Relaxed structures from a DFT study of interstitial Zn at the Ga core of the 30° Shockley partial in GaAs (F-43m)

They can include metastable forms and reference structures, such as a clean host or a free molecule. Learned potentials proposed many of the starting structures, and made any amorphous part.

The defect in the dipole's cell (As288Ga288Zn, charge +1, net moment 1 μB), relaxed in r2SCAN:
577
Lattice="21.4436 -19.6645 0.9696 20.3312 19.6645 -0.8532 0 0 16.0337" pbc="T T T"
As 12.493 9.406 -0.357
Ga 28.719 10.227 -0.283
As 17.193 6.133 -0.18
Ga 26.451 6.941 -0.201
As 19.487 9.394 -0.162
As 26.423 9.39 -0.206
Ga 14.829 10.212 -0.232
Ga 21.802 10.208 -0.155
As 14.856 12.674 -0.207
As 21.909 2.851 -0.067
Ga 17.258 3.682 -0.114
Ga 24.211 3.673 -0.092
As 24.147 6.123 -0.148
Ga 19.513 6.942 -0.148
As 21.804 12.662 -0.121
Ga 17.188 13.483 -0.13
Ga 24.113 13.478 -0.148
As 24.137 15.932 -0.074
As 17.254 15.94 -0.044
Ga 19.585 16.777 -0.018
As 12.968 -0.457 0.146
Ga 15.213 0.414 0.057
Ga 22.021 0.4 0.051
Ga 26.854 -2.871 0.246
Ga 12.987 -2.917 0.291
As 29.294 -6.937 0.406
As 31.647 -3.586 0.402
Ga 10.728 -6.304 0.473
Ga 31.624 -6.075 0.497
As 10.756 -3.896 0.48
As 8.39 -7.006 0.599
Ga 6.099 -2.899 0.722
Ga 34.019 -2.839 0.843
As 6.14 -0.426 0.862
Ga 3.904 0.444 0.968
As 41.231 -0.424 1.102
Ga 38.947 0.416 1.165
As 4.22 2.886 1.206
As 34.246 -0.399 1.282
Ga 6.582 3.687 1.27
As 6.636 6.144 1.373
Ga 34.512 3.768 1.493
As 34.535 6.203 1.533
Ga 8.981 6.928 1.561
Ga 11.327 10.25 1.621
As 11.426 2.809 1.687
As 32.22 2.999 1.689
As 13.688 6.13 1.725
Ga 29.899 7.007 1.683
As 29.889 9.443 1.7
As 9.582 -0.622 1.767
Ga 13.742 3.674 1.802
As 27.617 6.137 1.794
Ga 16.015 6.945 1.808
As 15.999 9.401 1.787
As 22.959 9.39 1.845
Ga 18.325 10.211 1.84
Ga 25.267 10.203 1.807
As 25.261 12.654 1.837
As 18.43 2.857 1.914
As 25.377 2.856 1.916
Ga 20.741 3.672 1.924
Ga 27.669 3.683 1.852
As 20.676 6.123 1.865
Ga 22.987 6.938 1.856
As 18.34 12.667 1.876
Ga 20.66 13.486 1.894
As 30.098 -0.404 1.989
Ga 25.505 0.405 2.024
As 20.711 15.942 1.978
Ga 23.027 16.775 1.96
As 16.275 -0.416 2.118
As 23.211 -0.422 2.056
Ga 11.765 0.396 2.079
Ga 18.572 0.409 2.074
As 18.734 -16.786 2.209
Ga 21.048 -15.954 2.177
As 21.041 -3.686 2.195
Ga 16.408 -2.868 2.221
Ga 23.352 -2.873 2.198
As 21.108 -13.5 2.253
Ga 16.508 -12.659 2.311
Ga 23.429 -12.683 2.264
As 16.505 -10.213 2.336
As 23.45 -10.227 2.293
Ga 18.814 -9.401 2.293
Ga 25.775 -9.416 2.337
As 18.789 -6.95 2.277
As 25.767 -6.958 2.311
Ga 21.101 -6.138 2.262
As 14.116 -3.704 2.311
As 28.053 -3.681 2.291
Ga 30.375 -2.828 2.331
Ga 14.155 -6.157 2.355
Ga 28.092 -6.139 2.383
Ga 9.556 -3.01 2.411
As 30.448 -10.26 2.488
Ga 11.875 -9.437 2.469
As 11.861 -6.996 2.498
As 32.792 -6.936 2.539
Ga 7.232 -6.199 2.618
Zn 32.227 0.648 2.552
As 7.25 -3.755 2.672
Ga 7.494 0.414 2.749
Ga 35.135 -6.159 2.757
As 35.193 -3.696 2.841
Ga 37.549 -2.893 2.938
As 2.837 -0.425 2.978
Ga 0.556 0.422 3.038
As 37.798 -0.438 3.151
Ga 35.534 0.408 3.269
As 7.796 2.827 3.263
As 35.624 2.881 3.46
Ga 10.17 3.586 3.613
As 10.163 6.071 3.598
Ga 33.38 6.992 3.56
Ga 31.065 3.838 3.704
As 31.052 6.255 3.68
Ga 12.492 6.929 3.703
As 12.493 9.404 3.653
Ga 28.731 10.23 3.723
As 14.925 2.854 3.849
As 28.828 2.865 3.85
As 17.188 6.125 3.829
Ga 26.457 6.951 3.803
As 19.488 9.393 3.846
As 26.429 9.401 3.8
Ga 14.825 10.217 3.778
As 14.847 12.681 3.806
As 21.913 2.853 3.938
Ga 17.25 3.671 3.898
Ga 24.212 3.674 3.913
As 24.154 6.126 3.857
Ga 19.509 6.938 3.861
Ga 21.805 10.21 3.853
As 21.816 12.667 3.886
Ga 17.18 13.485 3.882
Ga 24.129 13.488 3.859
As 24.181 15.946 3.932
Ga 22.053 0.403 4.048
Ga 28.911 0.394 3.985
As 17.236 15.942 3.973
Ga 19.566 16.773 3.995
As 19.761 -0.419 4.069
As 26.63 -0.424 4.062
Ga 15.055 0.41 4.091
As 22.186 -16.781 4.175
Ga 17.594 -15.953 4.234
Ga 24.516 -15.951 4.187
As 17.576 -3.69 4.222
As 24.53 -3.693 4.226
Ga 19.876 -2.87 4.19
As 12.731 -0.436 4.202
As 17.643 -13.497 4.3
As 24.584 -13.497 4.272
Ga 19.955 -12.678 4.266
Ga 26.917 -12.686 4.336
As 19.967 -10.223 4.295
Ga 22.284 -9.409 4.293
As 15.327 -6.963 4.344
As 22.265 -6.955 4.275
Ga 17.63 -6.141 4.283
Ga 24.586 -6.147 4.3
Ga 12.94 -2.884 4.303
Ga 26.846 -2.87 4.258
As 13.049 -10.239 4.439
As 26.949 -10.225 4.356
Ga 15.35 -9.41 4.353
As 29.295 -6.937 4.414
As 31.65 -3.594 4.409
Ga 29.283 -9.412 4.465
Ga 10.67 -6.14 4.49
Ga 31.626 -6.08 4.507
As 10.636 -3.662 4.503
As 8.382 -6.989 4.607
Ga 6.17 -2.901 4.725
Ga 34.025 -2.866 4.844
As 6.417 -0.438 4.821
Ga 4.092 0.417 4.941
As 41.161 -0.426 5.13
Ga 32.21 0.652 5.068
Ga 38.88 0.42 5.203
As 4.25 2.874 5.205
As 34.358 -0.436 5.256
Ga 6.598 3.677 5.264
As 6.647 6.138 5.369
Ga 34.52 3.765 5.489
As 34.534 6.201 5.546
Ga 8.986 6.928 5.563
Ga 11.327 10.25 5.629
As 11.385 2.785 5.718
As 32.226 3.001 5.663
As 13.676 6.113 5.738
Ga 29.897 7.01 5.709
As 29.888 9.444 5.715
Ga 13.722 3.649 5.819
Ga 27.656 3.692 5.838
As 27.612 6.144 5.802
Ga 16.007 6.935 5.817
As 15.996 9.394 5.792
Ga 18.323 10.206 5.847
Ga 25.266 10.199 5.816
As 18.435 2.857 5.92
As 25.367 2.856 5.924
Ga 20.744 3.672 5.93
As 20.679 6.123 5.871
Ga 22.989 6.936 5.861
As 22.958 9.387 5.853
As 25.256 12.647 5.851
As 18.342 12.663 5.879
Ga 20.662 13.485 5.898
As 30.189 -0.378 5.983
Ga 18.589 0.408 6.045
Ga 25.475 0.404 6.05
As 20.718 15.942 5.975
Ga 23.034 16.781 5.953
As 16.299 -0.422 6.064
As 23.188 -0.424 6.079
As 18.722 -16.783 6.223
Ga 21.039 -15.952 6.19
As 21.037 -3.688 6.209
Ga 16.409 -2.873 6.214
Ga 23.347 -2.874 6.209
As 21.103 -13.498 6.264
Ga 16.507 -12.661 6.32
Ga 23.424 -12.676 6.275
As 23.45 -10.221 6.302
Ga 18.813 -9.402 6.305
Ga 25.776 -9.41 6.348
As 18.786 -6.951 6.291
As 25.772 -6.951 6.32
Ga 14.16 -6.161 6.349
Ga 21.098 -6.14 6.274
As 14.118 -3.709 6.288
As 28.067 -3.667 6.297
Ga 30.395 -2.815 6.338
Ga 11.625 0.384 6.276
As 16.503 -10.214 6.35
Ga 11.875 -9.442 6.443
As 11.864 -7.002 6.439
Ga 28.1 -6.13 6.391
As 30.45 -10.261 6.495
As 32.789 -6.937 6.551
Ga 7.226 -6.212 6.637
Ga 9.523 -3.009 6.628
As 7.225 -3.773 6.718
Ga 35.128 -6.151 6.774
As 35.174 -3.687 6.871
As 2.873 -0.417 6.917
Ga 7.352 0.435 6.95
Ga 37.528 -2.881 6.954
Ga 0.585 0.422 6.995
As 37.703 -0.419 7.191
As 9.517 -0.615 7.259
Ga 35.416 0.458 7.331
As 7.759 2.854 7.291
As 35.603 2.909 7.483
Ga 10.148 3.603 7.635
As 10.154 6.082 7.61
Ga 33.37 7.002 7.571
Ga 31.061 3.756 7.695
As 31.063 6.199 7.683
Ga 12.488 6.932 7.712
As 12.493 9.406 7.66
Ga 28.72 10.225 7.732
As 28.801 2.889 7.849
As 17.194 6.132 7.836
Ga 26.45 6.942 7.815
As 26.423 9.391 7.81
Ga 14.828 10.214 7.784
As 14.854 12.677 7.81
Ga 28.959 0.446 7.939
As 14.947 2.852 7.856
As 21.907 2.851 7.949
Ga 17.259 3.681 7.903
Ga 24.208 3.673 7.923
As 24.147 6.123 7.868
Ga 19.514 6.941 7.868
As 19.487 9.393 7.855
Ga 21.803 10.207 7.861
As 21.805 12.661 7.895
Ga 17.187 13.486 7.884
Ga 24.114 13.477 7.868
As 24.138 15.931 7.943
As 26.674 -0.415 8.045
As 17.251 15.943 7.968
Ga 19.583 16.778 7.996
As 19.719 -0.417 8.085
Ga 15.213 0.413 8.074
Ga 22.018 0.399 8.064
As 22.195 -16.783 8.174
Ga 17.587 -15.952 8.247
Ga 24.524 -15.954 8.185
As 17.559 -3.685 8.232
As 24.535 -3.688 8.232
Ga 19.863 -2.867 8.199
As 12.969 -0.457 8.163
As 17.64 -13.497 8.311
As 24.588 -13.499 8.271
Ga 19.952 -12.679 8.277
Ga 26.922 -12.696 8.338
As 19.968 -10.224 8.304
Ga 22.285 -9.409 8.303
As 22.269 -6.955 8.283
Ga 17.618 -6.138 8.293
Ga 24.589 -6.143 8.307
Ga 12.987 -2.918 8.308
Ga 26.852 -2.863 8.261
As 13.027 -10.216 8.449
As 26.95 -10.232 8.362
Ga 15.338 -9.408 8.363
As 15.311 -6.958 8.355
As 29.292 -6.941 8.424
As 31.641 -3.595 8.424
Ga 29.283 -9.416 8.472
Ga 10.729 -6.305 8.489
Ga 31.621 -6.08 8.518
As 10.757 -3.897 8.497
As 8.391 -7.007 8.615
Ga 6.1 -2.9 8.739
Ga 33.998 -2.819 8.872
As 6.142 -0.427 8.878
Ga 3.906 0.444 8.984
As 41.218 -0.422 9.114
Ga 38.929 0.416 9.175
As 4.222 2.886 9.223
As 34.17 -0.373 9.286
Ga 6.583 3.687 9.287
As 6.637 6.144 9.39
Ga 34.492 3.758 9.524
As 34.526 6.196 9.554
Ga 8.982 6.928 9.578
Ga 11.327 10.248 9.639
As 11.427 2.809 9.704
As 32.189 3.008 9.694
As 13.688 6.13 9.742
Ga 29.899 7.005 9.696
As 29.888 9.442 9.716
As 9.583 -0.622 9.785
Ga 13.742 3.674 9.818
As 27.615 6.142 9.811
Ga 16.016 6.944 9.824
As 16 9.401 9.801
Ga 25.267 10.203 9.824
As 18.431 2.856 9.931
As 25.371 2.857 9.933
Ga 20.742 3.671 9.942
Ga 27.661 3.69 9.871
As 20.677 6.123 9.882
Ga 22.988 6.938 9.873
As 22.959 9.389 9.862
Ga 18.325 10.211 9.856
As 18.34 12.667 9.889
As 25.261 12.653 9.854
Ga 20.66 13.486 9.91
As 30.038 -0.415 9.974
Ga 25.495 0.405 10.032
As 20.712 15.942 9.991
Ga 23.027 16.774 9.975
As 16.276 -0.416 10.135
As 23.203 -0.423 10.071
Ga 11.766 0.396 10.096
Ga 18.573 0.408 10.091
As 18.73 -16.787 10.226
Ga 21.045 -15.955 10.193
As 21.039 -3.687 10.212
Ga 16.408 -2.868 10.238
Ga 23.35 -2.873 10.214
As 21.106 -13.501 10.27
Ga 16.501 -12.664 10.33
Ga 23.427 -12.684 10.281
As 23.449 -10.228 10.31
Ga 18.811 -9.404 10.31
As 18.788 -6.953 10.294
As 25.765 -6.959 10.328
Ga 21.099 -6.139 10.278
As 14.116 -3.704 10.328
As 28.046 -3.682 10.307
Ga 30.366 -2.833 10.347
Ga 32.169 0.658 10.32
As 16.502 -10.216 10.354
Ga 25.774 -9.416 10.354
Ga 14.155 -6.157 10.372
Ga 28.09 -6.141 10.4
Ga 9.556 -3.01 10.428
As 30.448 -10.26 10.505
Ga 11.875 -9.438 10.487
As 11.861 -6.997 10.516
As 32.793 -6.938 10.557
Ga 7.232 -6.199 10.633
As 7.25 -3.756 10.689
Ga 35.134 -6.154 10.773
Ga 7.495 0.414 10.766
As 35.191 -3.694 10.856
Ga 37.548 -2.892 10.951
As 2.836 -0.425 10.99
Ga 0.555 0.422 11.047
As 37.785 -0.437 11.161
Ga 35.506 0.373 11.26
As 7.796 2.827 11.28
As 35.615 2.859 11.476
Ga 10.17 3.586 11.63
As 10.163 6.071 11.615
Ga 33.379 6.993 11.58
Ga 31.068 3.852 11.705
As 31.048 6.265 11.701
Ga 12.492 6.928 11.72
As 12.494 9.403 11.67
Ga 28.731 10.232 11.738
As 17.188 6.125 11.846
Ga 26.457 6.951 11.823
As 26.429 9.401 11.818
Ga 14.826 10.215 11.793
As 14.849 12.678 11.819
As 14.925 2.854 11.866
As 28.829 2.871 11.862
Ga 17.251 3.671 11.915
Ga 24.213 3.674 11.933
As 24.154 6.126 11.876
Ga 19.509 6.939 11.878
As 19.488 9.394 11.863
Ga 21.805 10.21 11.87
As 21.815 12.667 11.903
Ga 17.182 13.482 11.896
Ga 24.129 13.488 11.876
As 24.18 15.947 11.948
Ga 28.879 0.399 11.967
As 21.914 2.853 11.957
As 17.24 15.939 11.983
Ga 19.568 16.773 12.009
As 19.761 -0.419 12.087
As 26.609 -0.426 12.077
Ga 15.056 0.41 12.108
Ga 22.052 0.403 12.067
As 22.186 -16.782 12.19
Ga 17.581 -15.958 12.248
Ga 24.516 -15.951 12.203
As 17.576 -3.69 12.239
As 24.526 -3.694 12.242
Ga 19.876 -2.87 12.207
As 12.732 -0.436 12.219
As 17.639 -13.502 12.316
As 24.585 -13.497 12.288
Ga 19.952 -12.681 12.283
As 19.965 -10.226 12.311
Ga 22.282 -9.411 12.31
As 22.264 -6.957 12.292
Ga 17.63 -6.141 12.3
Ga 24.584 -6.148 12.317
Ga 12.94 -2.884 12.32
Ga 26.842 -2.871 12.275
Ga 26.917 -12.686 12.353
As 26.95 -10.224 12.372
Ga 15.349 -9.41 12.371
As 15.327 -6.963 12.361
As 29.296 -6.936 12.43
As 31.657 -3.588 12.422
As 13.049 -10.239 12.458
Ga 29.284 -9.411 12.481
Ga 10.67 -6.139 12.507
Ga 31.627 -6.076 12.521
As 10.636 -3.661 12.52
As 8.381 -6.988 12.623
Ga 6.169 -2.902 12.741
As 6.415 -0.438 12.837
Ga 32.24 0.652 12.808
Ga 34.038 -2.851 12.864
Ga 4.09 0.417 12.956
As 41.167 -0.426 13.139
Ga 38.889 0.42 13.201
As 4.249 2.874 13.221
As 34.369 -0.43 13.296
Ga 6.597 3.677 13.28
As 6.647 6.138 13.386
Ga 34.514 3.749 13.503
As 34.533 6.19 13.562
Ga 8.987 6.928 13.579
Ga 11.327 10.251 13.646
As 11.384 2.785 13.735
As 32.217 2.982 13.671
Ga 29.892 7.019 13.722
As 29.886 9.452 13.732
Ga 13.722 3.649 13.836
As 13.676 6.113 13.755
As 27.613 6.14 13.821
Ga 16.008 6.934 13.833
As 15.996 9.394 13.809
Ga 25.265 10.199 13.834
As 18.436 2.857 13.937
As 25.373 2.858 13.944
Ga 20.745 3.672 13.949
Ga 27.666 3.686 13.858
As 20.678 6.123 13.889
Ga 22.988 6.937 13.879
As 22.957 9.388 13.87
Ga 18.323 10.206 13.864
As 25.255 12.648 13.869
As 18.342 12.663 13.896
Ga 20.662 13.486 13.914
As 30.202 -0.366 13.952
As 20.717 15.942 13.992
Ga 23.034 16.781 13.97
As 16.3 -0.421 14.082
As 23.187 -0.424 14.098
Ga 18.59 0.408 14.063
Ga 25.472 0.406 14.069
As 18.721 -16.784 14.234
Ga 21.038 -15.952 14.204
As 21.037 -3.688 14.227
Ga 16.41 -2.872 14.231
Ga 23.347 -2.875 14.227
As 21.104 -13.498 14.279
Ga 16.505 -12.665 14.336
Ga 23.424 -12.675 14.291
As 23.45 -10.22 14.318
Ga 18.812 -9.404 14.322
As 18.786 -6.952 14.308
As 25.773 -6.95 14.336
Ga 21.098 -6.14 14.291
As 14.118 -3.708 14.305
As 28.069 -3.663 14.312
Ga 30.396 -2.808 14.345
Ga 11.625 0.384 14.292
As 16.503 -10.217 14.367
Ga 25.777 -9.409 14.364
Ga 14.16 -6.159 14.366
Ga 28.102 -6.127 14.406
As 30.45 -10.26 14.511
Ga 11.875 -9.439 14.459
As 11.864 -7 14.456
As 32.791 -6.936 14.566
Ga 9.522 -3.008 14.645
Ga 7.225 -6.212 14.654
As 7.224 -3.772 14.735
Ga 35.134 -6.159 14.788
As 35.187 -3.699 14.879
As 2.872 -0.416 14.933
Ga 37.54 -2.893 14.969
Ga 0.585 0.423 15.009
Ga 7.35 0.435 14.966
As 37.761 -0.435 15.204
As 9.515 -0.615 15.275
Ga 35.491 0.422 15.337
As 7.758 2.854 15.308
As 35.611 2.89 15.493
As 10.154 6.082 15.626
Ga 33.38 7.008 15.583
Ga 10.148 3.603 15.652
Ga 31.075 3.792 15.725
As 31.066 6.224 15.696
Ga 12.487 6.932 15.729
Ga 32.152 0.732 15.934
As 14.946 2.852 15.873
As 28.822 2.879 15.868
Ga 28.959 0.424 15.968
As 19.721 -0.416 16.104
As 26.673 -0.423 16.064
As 22.194 -16.782 16.189
Ga 24.524 -15.954 16.201
As 17.56 -3.684 16.249
As 24.536 -3.689 16.249
Ga 19.864 -2.866 16.216
Ga 17.589 -15.954 16.261
As 17.641 -13.499 16.326
As 24.588 -13.499 16.288
Ga 19.954 -12.68 16.293
As 19.969 -10.225 16.321
Ga 22.285 -9.409 16.32
As 22.27 -6.955 16.3
Ga 17.62 -6.137 16.31
Ga 24.589 -6.144 16.324
Ga 26.923 -12.695 16.354
As 26.951 -10.231 16.378
Ga 15.34 -9.405 16.379
As 15.313 -6.955 16.372
As 13.03 -10.211 16.464
Ga 29.284 -9.414 16.488
